Relaxed surfaces of TlNi2S2 (I4/mmm)

Miller indices refer to the conventional cell with roughly a = 3.8 Å, c = 12.8 Å. A slab's termination, or an adsorbate's site, needn't be the most stable one. Unless it was free, the lattice is the bulk crystal's, which may come from another functional.

A (001) slab with H added as an adsorbate (1 H, 8 Ni, 8 S and 4 Tl atoms), relaxed in RPBE with the first 13 atoms held:
21
Lattice="5.4662 0 0 0 5.4662 0 0 0 27.6384" pbc="T T F"
Tl 0 0 6.429
S 2.733 0 8.055
S 0 2.733 8.055
Ni 1.344 1.344 9.24
Ni 4.123 1.344 9.24
Ni 1.344 4.123 9.24
Ni 4.123 4.123 9.24
S 2.733 2.733 10.342
S 0 0 10.535
Tl 2.733 0 12.569
Tl 0 2.733 12.569
S 2.733 2.733 14.604
S 0 0 14.797
Ni 1.432 4.116 15.797
Ni 4.034 4.116 15.797
Ni 1.215 1.248 16.432
Ni 4.251 1.248 16.432
S 0 2.997 17.153
H 0 0.654 17.291
S 2.733 5.348 17.251
Tl 2.733 2.604 18.881

A (001) slab with H added as an adsorbate (1 H, 8 Ni, 8 S and 4 Tl atoms), relaxed in RPBE with the first 13 atoms held:
21
Lattice="5.4662 0 0 0 5.4662 0 0 0 27.6384" pbc="T T F"
Tl 0 0 6.429
S 2.733 0 8.055
S 0 2.733 8.055
Ni 1.344 1.344 9.24
Ni 4.123 1.344 9.24
Ni 1.344 4.123 9.24
Ni 4.123 4.123 9.24
S 2.733 2.733 10.342
S 0 0 10.535
Tl 2.733 0 12.569
Tl 0 2.733 12.569
S 2.733 2.733 14.604
S 0 0 14.797
Ni 1.403 4.063 15.755
Ni 1.484 1.349 15.901
Ni 4.117 3.983 15.901
Ni 4.736 0.73 16.887
S 0.104 2.744 17.088
S 2.722 5.362 17.088
H 4.826 0.641 18.376
Tl 2.797 2.669 18.771

A (001) slab (8 Ni, 8 S and 4 Tl atoms), relaxed in RPBE with the first 13 atoms held:
20
Lattice="5.4662 0 0 0 5.4662 0 0 0 27.6384" pbc="T T F"
Tl 0 0 6.429
S 2.733 0 8.055
S 0 2.733 8.055
Ni 1.344 1.344 9.24
Ni 4.123 1.344 9.24
Ni 1.344 4.123 9.24
Ni 4.123 4.123 9.24
S 2.733 2.733 10.342
S 0 0 10.535
Tl 2.733 0 12.569
Tl 0 2.733 12.569
S 2.733 2.733 14.604
S 0 0 14.797
Ni 1.391 1.39 15.895
Ni 4.076 1.391 15.897
Ni 1.391 4.076 15.897
Ni 4.076 4.076 15.895
S 0.001 2.732 17.076
S 2.734 5.466 17.076
Tl 2.735 2.731 18.702

A (001) slab with CO added as an adsorbate (1 C, 8 Ni, 1 O, 8 S and 4 Tl atoms), relaxed in RPBE with the first 13 atoms held:
22
Lattice="5.4662 0 0 0 5.4662 0 0 0 27.6384" pbc="T T F"
Tl 0 0 6.429
S 2.733 0 8.055
S 0 2.733 8.055
Ni 1.344 1.344 9.24
Ni 4.123 1.344 9.24
Ni 1.344 4.123 9.24
Ni 4.123 4.123 9.24
S 2.733 2.733 10.342
S 0 0 10.535
Tl 2.733 0 12.569
Tl 0 2.733 12.569
S 2.733 2.733 14.604
S 0 0 14.797
Ni 1.39 1.39 15.896
Ni 4.075 1.389 15.895
Ni 1.389 4.075 15.894
Ni 4.076 4.076 15.894
S 5.465 2.732 17.076
S 2.733 5.464 17.075
Tl 2.728 2.724 18.705
C 2.981 3.12 23.126
O 3.543 3.97 23.639

A (001) slab with CO added as an adsorbate (1 C, 8 Ni, 1 O, 8 S and 4 Tl atoms), relaxed in RPBE with the first 13 atoms held:
22
Lattice="5.4662 0 0 0 5.4662 0 0 0 27.6384" pbc="T T F"
Tl 0 0 6.429
S 2.733 0 8.055
S 0 2.733 8.055
Ni 1.344 1.344 9.24
Ni 4.123 1.344 9.24
Ni 1.344 4.123 9.24
Ni 4.123 4.123 9.24
S 2.733 2.733 10.342
S 0 0 10.535
Tl 2.733 0 12.569
Tl 0 2.733 12.569
S 2.733 2.733 14.604
S 0 0 14.797
Ni 3.886 1.175 15.605
Ni 1.341 1.569 15.858
Ni 4.349 4.449 16.692
Ni 1.263 3.992 17.005
S 5.185 2.374 17.098
S 2.613 0.204 17.204
C 0.022 4.765 18.19
Tl 2.715 2.578 19.136
O 5.387 5.141 19.311
